Relaxed crystal structures

HfS2 (P-3m1), relaxed in vdW-DF-cx:
{"group": "P-3m1", "cell": {"a": 3.597, "c": 5.82}, "sites": [["Hf", "1a", 0, 0, 0], ["S", "2d", "1/3", "2/3", 0.2505]]}

Cs2S (Fm-3m), relaxed in HSE06+D3:
{"group": "Fm-3m", "cell": {"a": 7.964}, "sites": [["Cs", "8c", 0.25, 0.25, 0.25], ["S", "4a", 0, 0, 0]]}
